Relaxed crystal structures

Al2Ge2O5(OH)4 (P1), relaxed in r2SCAN+rVV10:
{"group": "P1", "cell": {"a": 5.21, "b": 5.239, "c": 7.562, "alpha": 100.11, "beta": 95.63, "gamma": 120.2}, "sites": [["Ge", "1a", 0.651, 0.329, 0.08], ["Ge", "1a", 0.3376, 0.6725, 0.0823], ["Al", "1a", 0.8071, 0.8046, 0.4732], ["Al", "1a", 0.4648, 0.1338, 0.4727], ["O", "1a", 0.6919, 0.4079, 0.3156], ["O", "1a", 0.4666, 0.7959, 0.3175], ["O", "1a", 0.5564, 0.5512, 0.9753], ["O", "1a", 0.9674, 0.3512, 0.0048], ["O", "1a", 0.3567, 0.9481, 0.9745], ["O", "1a", 0.0805, 0.0098, 0.3208], ["O", "1a", 0.7937, 0.1362, 0.5981], ["O", "1a", 0.5695, 0.5234, 0.5968], ["O", "1a", 0.183, 0.9126, 0.6027], ["H", "1a", 0.0726, 0.1813, 0.2982], ["H", "1a", 0.8805, 0.2266, 0.728], ["H", "1a", 0.5623, 0.5681, 0.7248], ["H", "1a", 0.223, 0.8667, 0.7162]]}

Al(OH)3 (R-3c), relaxed in r2SCAN+rVV10:
{"group": "R-3c", "cell": {"a": 5.288, "c": 12.629}, "sites": [["Al", "6b", 0, 0, 0], ["O", "18e", 0.4135, 0, 0.25], ["H", "18e", 0.2319, 0, 0.25]]}
